Relaxed structures from a DFT study of O at the coincidence interface of Cu(111) with Ta-terminated WC-type TaN(0001)

They can include metastable forms and reference structures, such as a clean host or a free molecule. Learned potentials proposed many of the starting structures, and made any amorphous part.

A slab (Cu84N27OTa36), relaxed in r2SCAN with the first 30 atoms held:
148
Lattice="7.5849 4.3791 0 -7.5849 4.3791 0 0 0 36.35" pbc="T T F"
N 2.486 1.462 13.709
N -0.051 2.927 13.709
N 5.006 2.927 13.709
N -2.579 4.377 13.709
N 2.478 4.377 13.709
N 7.534 4.377 13.709
N -0.042 5.842 13.709
N 5.014 5.842 13.709
N 2.478 7.306 13.709
Ta -0.865 1.463 15.178
Ta -3.431 2.9 15.178
Ta 1.625 2.899 15.178
Ta -5.961 4.404 15.178
Ta -0.904 4.404 15.178
Ta 4.153 4.404 15.178
Ta -3.393 5.842 15.178
Ta 1.663 5.842 15.178
Ta -0.903 7.279 15.178
Cu -1.906 1.466 17.493
Cu 0.795 1.462 17.453
Cu -5.442 3.501 17.493
Cu -0.385 3.501 17.493
Cu 4.671 3.501 17.493
Cu -2.908 3.8 17.493
Cu 2.148 3.8 17.493
Cu -4.435 5.845 17.493
Cu -1.733 5.841 17.453
Cu 0.622 5.845 17.493
Cu 3.323 5.841 17.453
Cu -0.38 8.179 17.493
O 7.538 4.381 5.304
Ta -0.89 1.462 6.478
Ta -3.418 2.924 6.504
Ta 1.649 2.941 6.516
Ta -5.948 4.382 6.478
Ta -0.892 4.382 6.504
Ta 4.144 4.382 6.516
Ta -3.417 5.839 6.504
Ta 1.649 5.822 6.516
Ta -0.89 7.302 6.478
N 2.484 1.456 7.97
N -0.055 2.922 7.97
N 5.012 2.916 7.97
N -2.576 4.382 7.972
N 2.48 4.382 7.972
N 7.537 4.382 7.963
N -0.055 5.842 7.97
N 5.013 5.848 7.97
N 2.484 7.308 7.97
Ta -0.892 1.464 9.385
Ta -3.418 2.923 9.388
Ta 1.636 2.919 9.388
Ta -5.945 4.382 9.385
Ta -0.892 4.382 9.388
Ta 4.17 4.382 9.388
Ta -3.418 5.84 9.388
Ta 1.636 5.845 9.388
Ta -0.892 7.299 9.385
N 2.48 1.461 10.837
N -0.048 2.921 10.837
N 5.01 2.922 10.837
N -2.576 4.382 10.839
N 2.48 4.381 10.836
N 7.537 4.382 10.835
N -0.048 5.843 10.837
N 5.01 5.842 10.837
N 2.48 7.302 10.837
Ta -0.891 1.462 12.284
Ta -3.418 2.922 12.284
Ta 1.638 2.922 12.284
Ta -5.947 4.381 12.284
Ta -0.89 4.381 12.284
Ta 4.166 4.381 12.284
Ta -3.419 5.841 12.285
Ta 1.638 5.841 12.284
Ta -0.89 7.302 12.284
Cu -0.482 0.769 19.573
Cu -4.221 2.916 19.572
Cu -1.731 2.923 19.565
Cu 0.836 2.916 19.572
Cu 3.325 2.923 19.565
Cu -5.548 5.082 19.574
Cu -3.01 5.148 19.573
Cu -0.491 5.082 19.574
Cu 2.047 5.148 19.573
Cu 4.565 5.082 19.574
Cu -1.693 7.295 19.572
Cu 0.797 7.302 19.565
Cu -2.991 2.185 21.64
Cu -0.464 2.198 21.64
Cu 2.066 2.185 21.64
Cu -6.795 4.379 21.641
Cu -4.26 4.381 21.636
Cu -1.739 4.379 21.64
Cu 0.797 4.381 21.636
Cu 3.318 4.379 21.64
Cu 5.854 4.381 21.636
Cu -2.992 6.577 21.64
Cu -0.462 6.565 21.64
Cu 2.064 6.577 21.64
Cu -1.73 1.461 23.705
Cu 0.798 1.462 23.705
Cu -5.523 3.653 23.706
Cu -2.996 3.651 23.707
Cu -0.466 3.653 23.706
Cu 2.061 3.651 23.707
Cu 4.59 3.653 23.707
Cu -4.258 5.84 23.706
Cu -1.731 5.841 23.704
Cu 0.799 5.84 23.706
Cu 3.326 5.841 23.704
Cu -0.468 8.03 23.707
Cu -0.465 0.733 25.772
Cu -4.257 2.923 25.773
Cu -1.729 2.922 25.771
Cu 0.799 2.923 25.773
Cu 3.328 2.922 25.772
Cu -5.522 5.112 25.772
Cu -2.993 5.113 25.772
Cu -0.465 5.112 25.772
Cu 2.064 5.112 25.772
Cu 4.592 5.113 25.773
Cu -1.729 7.302 25.772
Cu 0.799 7.302 25.772
Cu -2.99 2.195 27.832
Cu -0.461 2.195 27.832
Cu 2.067 2.195 27.832
Cu -6.782 4.385 27.832
Cu -4.254 4.385 27.832
Cu -1.726 4.384 27.832
Cu 0.803 4.385 27.832
Cu 3.331 4.384 27.832
Cu 5.859 4.385 27.831
Cu -2.989 6.574 27.833
Cu -0.461 6.574 27.832
Cu 2.067 6.574 27.832
Cu -1.726 1.464 29.874
Cu 0.803 1.464 29.875
Cu -5.518 3.654 29.874
Cu -2.99 3.654 29.875
Cu -0.462 3.654 29.875
Cu 2.066 3.654 29.874
Cu 4.595 3.654 29.875
Cu -4.254 5.844 29.875
Cu -1.726 5.843 29.875
Cu 0.803 5.844 29.875
Cu 3.331 5.843 29.875
Cu -0.462 8.033 29.874

A slab (Cu84N27OTa36), relaxed in r2SCAN with the first 30 atoms held:
148
Lattice="7.5849 4.3791 0 -7.5849 4.3791 0 0 0 36.35" pbc="T T F"
N 2.486 1.462 13.709
N -0.051 2.927 13.709
N 5.006 2.927 13.709
N -2.579 4.377 13.709
N 2.478 4.377 13.709
N 7.534 4.377 13.709
N -0.042 5.842 13.709
N 5.014 5.842 13.709
N 2.478 7.306 13.709
Ta -0.865 1.463 15.178
Ta -3.431 2.9 15.178
Ta 1.625 2.899 15.178
Ta -5.961 4.404 15.178
Ta -0.904 4.404 15.178
Ta 4.153 4.404 15.178
Ta -3.393 5.842 15.178
Ta 1.663 5.842 15.178
Ta -0.903 7.279 15.178
Cu -1.906 1.466 17.493
Cu 0.795 1.462 17.453
Cu -5.442 3.501 17.493
Cu -0.385 3.501 17.493
Cu 4.671 3.501 17.493
Cu -2.908 3.8 17.493
Cu 2.148 3.8 17.493
Cu -4.435 5.845 17.493
Cu -1.733 5.841 17.453
Cu 0.622 5.845 17.493
Cu 3.323 5.841 17.453
Cu -0.38 8.179 17.493
O -2.575 4.381 5.305
Ta -0.879 1.443 6.515
Ta -3.418 2.923 6.478
Ta 1.639 2.924 6.503
Ta -5.968 4.382 6.515
Ta -0.891 4.382 6.478
Ta 4.165 4.382 6.503
Ta -3.418 5.84 6.478
Ta 1.64 5.839 6.503
Ta -0.879 7.32 6.515
N 2.485 1.468 7.97
N -0.044 2.928 7.97
N 5.002 2.922 7.97
N -2.576 4.382 7.964
N 2.481 4.382 7.972
N 7.537 4.382 7.971
N -0.044 5.835 7.97
N 5.002 5.842 7.97
N 2.484 7.295 7.97
Ta -0.892 1.466 9.388
Ta -3.42 2.92 9.385
Ta 1.639 2.923 9.388
Ta -5.943 4.382 9.388
Ta -0.888 4.382 9.385
Ta 4.165 4.382 9.388
Ta -3.42 5.843 9.385
Ta 1.639 5.841 9.388
Ta -0.892 7.298 9.388
N 2.482 1.462 10.837
N -0.048 2.923 10.837
N 5.008 2.921 10.837
N -2.576 4.382 10.835
N 2.481 4.381 10.839
N 7.537 4.381 10.836
N -0.048 5.841 10.837
N 5.009 5.842 10.837
N 2.482 7.301 10.837
Ta -0.891 1.462 12.284
Ta -3.418 2.923 12.284
Ta 1.638 2.922 12.285
Ta -5.947 4.381 12.284
Ta -0.89 4.381 12.284
Ta 4.167 4.381 12.284
Ta -3.419 5.841 12.284
Ta 1.638 5.841 12.285
Ta -0.89 7.302 12.284
Cu -0.486 0.758 19.572
Cu -4.224 2.904 19.571
Cu -1.736 2.911 19.564
Cu 0.832 2.904 19.571
Cu 3.321 2.911 19.564
Cu -5.553 5.069 19.571
Cu -3.015 5.137 19.572
Cu -0.496 5.069 19.571
Cu 2.042 5.137 19.572
Cu 4.561 5.069 19.571
Cu -1.696 7.283 19.571
Cu 0.793 7.29 19.564
Cu -2.998 2.164 21.637
Cu -0.471 2.178 21.638
Cu 2.058 2.164 21.637
Cu -6.804 4.358 21.638
Cu -4.268 4.361 21.633
Cu -1.747 4.358 21.638
Cu 0.789 4.361 21.634
Cu 3.31 4.358 21.638
Cu 5.846 4.361 21.634
Cu -0.47 6.543 21.637
Cu -2.999 6.557 21.638
Cu 2.057 6.557 21.638
Cu -1.74 1.432 23.702
Cu 0.787 1.432 23.701
Cu -5.534 3.623 23.703
Cu -3.006 3.621 23.703
Cu -0.477 3.623 23.703
Cu 2.05 3.621 23.703
Cu 4.58 3.623 23.703
Cu -4.268 5.811 23.702
Cu -1.741 5.811 23.701
Cu 0.789 5.811 23.702
Cu 3.316 5.811 23.701
Cu -0.478 8 23.703
Cu -0.477 0.696 25.768
Cu -4.27 2.886 25.768
Cu -1.742 2.885 25.767
Cu 0.786 2.886 25.768
Cu 3.315 2.885 25.767
Cu -5.534 5.075 25.768
Cu -3.006 5.075 25.767
Cu -0.478 5.076 25.768
Cu 2.051 5.075 25.767
Cu 4.579 5.075 25.768
Cu -1.742 7.265 25.768
Cu 0.787 7.265 25.767
Cu -3.004 2.152 27.827
Cu -0.475 2.152 27.827
Cu 2.052 2.152 27.827
Cu -6.797 4.342 27.827
Cu -4.268 4.342 27.826
Cu -1.74 4.342 27.827
Cu 0.788 4.342 27.826
Cu 3.317 4.342 27.827
Cu 5.845 4.342 27.826
Cu -3.004 6.531 27.827
Cu -0.476 6.532 27.827
Cu 2.053 6.531 27.827
Cu -1.742 1.419 29.868
Cu 0.787 1.419 29.869
Cu -5.534 3.609 29.868
Cu -3.006 3.609 29.868
Cu -0.477 3.609 29.868
Cu 2.05 3.609 29.868
Cu 4.579 3.609 29.868
Cu -4.27 5.798 29.868
Cu -1.741 5.798 29.869
Cu 0.787 5.798 29.868
Cu 3.315 5.798 29.869
Cu -0.478 7.988 29.868

A slab (Cu84N27OTa36), relaxed in r2SCAN with the first 30 atoms held:
148
Lattice="7.5849 4.3791 0 -7.5849 4.3791 0 0 0 36.35" pbc="T T F"
N 2.486 1.462 13.709
N -0.051 2.927 13.709
N 5.006 2.927 13.709
N -2.579 4.377 13.709
N 2.478 4.377 13.709
N 7.534 4.377 13.709
N -0.042 5.842 13.709
N 5.014 5.842 13.709
N 2.478 7.306 13.709
Ta -0.865 1.463 15.178
Ta -3.431 2.9 15.178
Ta 1.625 2.899 15.178
Ta -5.961 4.404 15.178
Ta -0.904 4.404 15.178
Ta 4.153 4.404 15.178
Ta -3.393 5.842 15.178
Ta 1.663 5.842 15.178
Ta -0.903 7.279 15.178
Cu -1.906 1.466 17.493
Cu 0.795 1.462 17.453
Cu -5.442 3.501 17.493
Cu -0.385 3.501 17.493
Cu 4.671 3.501 17.493
Cu -2.908 3.8 17.493
Cu 2.148 3.8 17.493
Cu -4.435 5.845 17.493
Cu -1.733 5.841 17.453
Cu 0.622 5.845 17.493
Cu 3.323 5.841 17.453
Cu -0.38 8.179 17.493
Ta -0.89 1.462 6.5
Ta -3.419 2.922 6.5
Ta 1.638 2.922 6.5
Ta -5.947 4.382 6.5
Ta -0.89 4.382 6.5
Ta 4.166 4.382 6.5
Ta -3.419 5.841 6.5
Ta 1.638 5.841 6.5
Ta -0.89 7.301 6.5
N 2.481 1.462 7.971
N -0.048 2.922 7.971
N 5.009 2.922 7.971
N -2.576 4.382 7.971
N 2.48 4.382 7.971
N 7.537 4.382 7.971
N -0.048 5.842 7.971
N 5.009 5.842 7.971
N 2.48 7.301 7.971
Ta -0.891 1.462 9.386
Ta -3.419 2.922 9.386
Ta 1.638 2.922 9.386
Ta -5.947 4.382 9.386
Ta -0.89 4.382 9.386
Ta 4.166 4.382 9.386
Ta -3.419 5.841 9.386
Ta 1.638 5.841 9.386
Ta -0.89 7.301 9.386
N 2.481 1.462 10.837
N -0.048 2.922 10.837
N 5.009 2.922 10.837
N -2.576 4.382 10.837
N 2.48 4.381 10.837
N 7.537 4.381 10.837
N -0.047 5.842 10.837
N 5.009 5.841 10.837
N 2.481 7.301 10.837
Ta -0.891 1.462 12.284
Ta -3.418 2.922 12.284
Ta 1.638 2.922 12.284
Ta -5.947 4.381 12.284
Ta -0.89 4.381 12.284
Ta 4.166 4.381 12.284
Ta -3.419 5.841 12.284
Ta 1.638 5.841 12.284
Ta -0.89 7.301 12.284
Cu -0.482 0.766 19.573
Cu -4.221 2.913 19.569
Cu -1.733 2.919 19.564
Cu 0.836 2.912 19.571
Cu 3.325 2.92 19.563
Cu -5.549 5.078 19.572
Cu -3.011 5.146 19.572
Cu -0.492 5.076 19.569
Cu 2.046 5.146 19.572
Cu 4.563 5.078 19.572
Cu -1.692 7.291 19.571
Cu 0.796 7.298 19.564
Cu -2.992 2.181 21.639
Cu -0.465 2.195 21.637
Cu 2.065 2.181 21.637
Cu -6.796 4.374 21.638
Cu -4.261 4.377 21.632
Cu -1.74 4.375 21.638
Cu 0.795 4.377 21.632
Cu 3.316 4.375 21.637
Cu 5.851 4.377 21.633
Cu -2.994 6.573 21.636
Cu -0.463 6.559 21.639
Cu 2.064 6.574 21.637
Cu -1.729 1.455 23.7
Cu 0.796 1.455 23.698
Cu -5.521 3.646 23.705
Cu -2.995 3.646 23.701
Cu -0.467 3.65 23.705
Cu 2.058 3.645 23.701
Cu 4.586 3.645 23.705
Cu -4.259 5.833 23.7
Cu -1.733 5.837 23.7
Cu 0.8 5.836 23.701
Cu 3.326 5.832 23.7
Cu -0.468 8.025 23.701
Cu -0.465 0.725 25.772
Cu -4.25 2.909 25.769
Cu -1.728 2.911 25.765
Cu 0.795 2.912 25.767
Cu 3.318 2.91 25.77
Cu -5.527 5.104 25.767
Cu -2.994 5.104 25.765
Cu -0.467 5.115 25.769
Cu 2.063 5.104 25.765
Cu 4.595 5.104 25.766
Cu -1.728 7.298 25.767
Cu 0.797 7.297 25.765
Cu -2.976 2.176 27.849
Cu -0.464 2.178 27.844
Cu 2.047 2.175 27.848
Cu -6.791 4.377 27.844
Cu -4.263 4.378 27.807
Cu -1.728 4.368 27.807
Cu 0.8 4.367 27.807
Cu 3.334 4.377 27.808
Cu 5.863 4.378 27.843
Cu -2.986 6.567 27.808
Cu -0.464 6.582 27.849
Cu 2.059 6.566 27.808
Cu -5.488 3.624 29.84
Cu 4.56 3.625 29.838
Cu -3.002 3.66 29.849
Cu -0.465 3.681 29.839
Cu 2.073 3.66 29.849
Cu -4.238 5.833 29.849
Cu 0.809 5.817 29.85
Cu -1.738 5.817 29.85
Cu 3.31 5.833 29.85
Cu -1.798 1.496 29.958
Cu 0.869 1.494 29.959
Cu -0.463 7.941 29.958
O -0.467 0.724 31.019

A slab (Cu83N27OTa36), relaxed in r2SCAN with the first 30 atoms held:
147
Lattice="7.5849 4.3791 0 -7.5849 4.3791 0 0 0 36.35" pbc="T T F"
N 2.486 1.462 13.709
N -0.051 2.927 13.709
N 5.006 2.927 13.709
N -2.579 4.377 13.709
N 2.478 4.377 13.709
N 7.534 4.377 13.709
N -0.042 5.842 13.709
N 5.014 5.842 13.709
N 2.478 7.306 13.709
Ta -0.865 1.463 15.178
Ta -3.431 2.9 15.178
Ta 1.625 2.899 15.178
Ta -5.961 4.404 15.178
Ta -0.904 4.404 15.178
Ta 4.153 4.404 15.178
Ta -3.393 5.842 15.178
Ta 1.663 5.842 15.178
Ta -0.903 7.279 15.178
Cu -1.906 1.466 17.493
Cu 0.795 1.462 17.453
Cu -5.442 3.501 17.493
Cu -0.385 3.501 17.493
Cu 4.671 3.501 17.493
Cu -2.908 3.8 17.493
Cu 2.148 3.8 17.493
Cu -4.435 5.845 17.493
Cu -1.733 5.841 17.453
Cu 0.622 5.845 17.493
Cu 3.323 5.841 17.453
Cu -0.38 8.179 17.493
O 2.481 4.381 5.305
Ta -0.889 1.46 6.503
Ta -3.408 2.941 6.515
Ta 1.639 2.923 6.478
Ta -5.949 4.382 6.503
Ta -0.912 4.382 6.515
Ta 4.165 4.382 6.478
Ta -3.407 5.822 6.515
Ta 1.639 5.841 6.478
Ta -0.89 7.303 6.503
N 2.473 1.463 7.97
N -0.044 2.916 7.97
N 5.012 2.929 7.97
N -2.576 4.382 7.971
N 2.481 4.382 7.964
N 7.537 4.382 7.972
N -0.044 5.848 7.97
N 5.012 5.835 7.97
N 2.473 7.301 7.97
Ta -0.89 1.461 9.388
Ta -3.421 2.919 9.388
Ta 1.637 2.92 9.385
Ta -5.948 4.382 9.388
Ta -0.886 4.382 9.388
Ta 4.169 4.382 9.385
Ta -3.421 5.845 9.388
Ta 1.637 5.843 9.385
Ta -0.89 7.302 9.388
N 2.48 1.463 10.837
N -0.047 2.922 10.837
N 5.008 2.923 10.837
N -2.576 4.382 10.836
N 2.48 4.381 10.835
N 7.537 4.381 10.839
N -0.046 5.842 10.837
N 5.009 5.84 10.837
N 2.48 7.3 10.837
Ta -0.891 1.462 12.285
Ta -3.418 2.922 12.284
Ta 1.638 2.922 12.284
Ta -5.947 4.381 12.284
Ta -0.89 4.381 12.284
Ta 4.166 4.381 12.284
Ta -3.419 5.841 12.284
Ta 1.638 5.841 12.284
Ta -0.89 7.301 12.284
Cu -0.484 0.768 19.571
Cu -4.222 2.914 19.571
Cu -1.733 2.921 19.564
Cu 0.835 2.914 19.572
Cu 3.324 2.921 19.565
Cu -5.549 5.079 19.572
Cu -3.011 5.147 19.571
Cu -0.493 5.079 19.572
Cu 2.045 5.147 19.572
Cu 4.563 5.079 19.573
Cu -1.693 7.293 19.571
Cu 0.795 7.301 19.563
Cu -2.994 2.183 21.637
Cu -0.466 2.196 21.638
Cu 2.064 2.184 21.641
Cu -6.798 4.378 21.638
Cu -4.261 4.381 21.633
Cu -1.741 4.376 21.638
Cu 0.796 4.379 21.636
Cu 3.315 4.376 21.641
Cu 5.851 4.378 21.633
Cu -2.993 6.575 21.638
Cu -0.462 6.562 21.637
Cu 2.063 6.576 21.638
Cu -1.735 1.456 23.699
Cu 0.794 1.46 23.703
Cu -2.998 3.646 23.7
Cu -0.468 3.647 23.705
Cu 2.058 3.646 23.711
Cu 4.586 3.647 23.705
Cu -5.525 3.653 23.7
Cu -4.259 5.838 23.705
Cu -1.73 5.835 23.697
Cu 0.799 5.837 23.705
Cu 3.322 5.837 23.703
Cu -0.47 8.026 23.701
Cu -0.47 0.729 25.763
Cu -4.262 2.92 25.763
Cu -1.732 2.913 25.763
Cu 0.8 2.919 25.779
Cu 3.324 2.918 25.778
Cu -5.523 5.116 25.767
Cu -2.991 5.108 25.763
Cu -0.459 5.103 25.767
Cu 2.062 5.105 25.778
Cu 4.583 5.104 25.768
Cu -1.73 7.292 25.764
Cu 0.801 7.299 25.763
Cu -2.994 2.184 27.814
Cu -0.456 2.192 27.824
Cu -6.784 4.379 27.814
Cu -4.26 4.379 27.813
Cu -1.726 4.377 27.814
Cu 5.853 4.378 27.813
Cu -3.002 6.57 27.824
Cu -0.465 6.563 27.814
Cu 2.063 6.556 27.824
Cu 2.063 2.211 27.864
Cu 0.819 4.366 27.863
Cu 3.308 4.365 27.862
Cu 0.785 1.435 29.836
Cu -0.491 3.644 29.835
Cu 4.614 3.643 29.835
Cu -4.245 5.815 29.837
Cu 0.786 5.857 29.836
Cu 3.337 5.856 29.835
Cu -1.733 1.454 29.862
Cu -5.523 3.649 29.863
Cu -2.995 3.645 29.868
Cu -1.728 5.833 29.864
Cu -0.467 8.025 29.868

A slab (Cu84N27OTa36), relaxed in r2SCAN with the first 30 atoms held:
148
Lattice="7.5849 4.3791 0 -7.5849 4.3791 0 0 0 36.35" pbc="T T F"
N 2.486 1.462 13.709
N -0.051 2.927 13.709
N 5.006 2.927 13.709
N -2.579 4.377 13.709
N 2.478 4.377 13.709
N 7.534 4.377 13.709
N -0.042 5.842 13.709
N 5.014 5.842 13.709
N 2.478 7.306 13.709
Ta -0.865 1.463 15.178
Ta -3.431 2.9 15.178
Ta 1.625 2.899 15.178
Ta -5.961 4.404 15.178
Ta -0.904 4.404 15.178
Ta 4.153 4.404 15.178
Ta -3.393 5.842 15.178
Ta 1.663 5.842 15.178
Ta -0.903 7.279 15.178
Cu -1.906 1.466 17.493
Cu 0.795 1.462 17.453
Cu -5.442 3.501 17.493
Cu -0.385 3.501 17.493
Cu 4.671 3.501 17.493
Cu -2.908 3.8 17.493
Cu 2.148 3.8 17.493
Cu -4.435 5.845 17.493
Cu -1.733 5.841 17.453
Cu 0.622 5.845 17.493
Cu 3.323 5.841 17.453
Cu -0.38 8.179 17.493
Ta -0.89 1.462 6.5
Ta -3.419 2.922 6.5
Ta 1.638 2.922 6.5
Ta -5.947 4.382 6.5
Ta -0.89 4.382 6.5
Ta 4.166 4.382 6.5
Ta -3.419 5.841 6.5
Ta 1.638 5.841 6.5
Ta -0.89 7.301 6.5
N 2.481 1.462 7.971
N -0.048 2.922 7.971
N 5.009 2.922 7.971
N -2.576 4.382 7.971
N 2.48 4.382 7.971
N 7.537 4.382 7.971
N -0.048 5.842 7.971
N 5.009 5.842 7.971
N 2.481 7.301 7.971
Ta -0.89 1.462 9.386
Ta -3.419 2.922 9.386
Ta 1.638 2.922 9.386
Ta -5.947 4.382 9.386
Ta -0.89 4.382 9.386
Ta 4.166 4.382 9.386
Ta -3.419 5.841 9.386
Ta 1.638 5.841 9.386
Ta -0.89 7.301 9.386
N 2.481 1.462 10.837
N -0.048 2.922 10.837
N 5.009 2.922 10.837
N -2.576 4.382 10.837
N 2.481 4.381 10.837
N 7.537 4.381 10.837
N -0.047 5.842 10.837
N 5.009 5.841 10.837
N 2.48 7.301 10.837
Ta -0.891 1.462 12.284
Ta -3.419 2.922 12.284
Ta 1.638 2.922 12.284
Ta -5.947 4.381 12.284
Ta -0.89 4.381 12.284
Ta 4.166 4.381 12.284
Ta -3.419 5.841 12.284
Ta 1.638 5.841 12.284
Ta -0.89 7.301 12.284
Cu -0.482 0.775 19.57
Cu -4.22 2.921 19.571
Cu -1.732 2.927 19.563
Cu 0.834 2.919 19.571
Cu 3.324 2.926 19.564
Cu -5.549 5.085 19.572
Cu -0.493 5.086 19.572
Cu 4.562 5.084 19.571
Cu -3.011 5.153 19.571
Cu 2.046 5.153 19.57
Cu -1.692 7.299 19.57
Cu 0.796 7.305 19.564
Cu -2.992 2.194 21.636
Cu -0.464 2.206 21.64
Cu 2.065 2.193 21.637
Cu -6.797 4.388 21.637
Cu -4.261 4.39 21.635
Cu -1.741 4.387 21.637
Cu 0.796 4.39 21.63
Cu 3.316 4.388 21.641
Cu 5.852 4.391 21.63
Cu -2.993 6.586 21.636
Cu -0.464 6.572 21.639
Cu 2.064 6.587 21.636
Cu -1.729 1.472 23.698
Cu 0.799 1.471 23.702
Cu -5.523 3.665 23.704
Cu -2.997 3.662 23.705
Cu -0.467 3.665 23.7
Cu 2.059 3.663 23.699
Cu 4.59 3.665 23.7
Cu -4.258 5.852 23.704
Cu -1.733 5.851 23.701
Cu 0.798 5.852 23.698
Cu 3.325 5.855 23.701
Cu -0.47 8.042 23.699
Cu -0.463 0.744 25.764
Cu -4.259 2.939 25.776
Cu -1.727 2.935 25.763
Cu 0.803 2.934 25.763
Cu 3.327 2.939 25.763
Cu -5.52 5.125 25.776
Cu -2.996 5.125 25.776
Cu -0.469 5.123 25.764
Cu 2.062 5.13 25.763
Cu 4.591 5.131 25.763
Cu -1.735 7.315 25.764
Cu 0.796 7.314 25.763
Cu -2.986 2.224 27.838
Cu -0.453 2.202 27.81
Cu 2.08 2.208 27.838
Cu -6.774 4.386 27.838
Cu -4.257 4.399 27.849
Cu -1.739 4.387 27.838
Cu 0.8 4.4 27.8
Cu 3.328 4.411 27.809
Cu 5.857 4.399 27.8
Cu -3.008 6.585 27.839
Cu -0.476 6.582 27.809
Cu 2.059 6.603 27.839
Cu -1.714 1.468 29.845
Cu 0.774 1.496 29.848
Cu -0.446 3.663 29.845
Cu 2.06 3.689 29.844
Cu 4.597 3.688 29.844
Cu 0.786 5.847 29.844
Cu 3.329 5.828 29.848
Cu -1.701 5.874 29.848
Cu -0.481 8.043 29.844
Cu -5.581 3.634 29.973
Cu -2.929 3.632 29.974
Cu -4.258 5.935 29.974
O -4.254 4.403 31.052
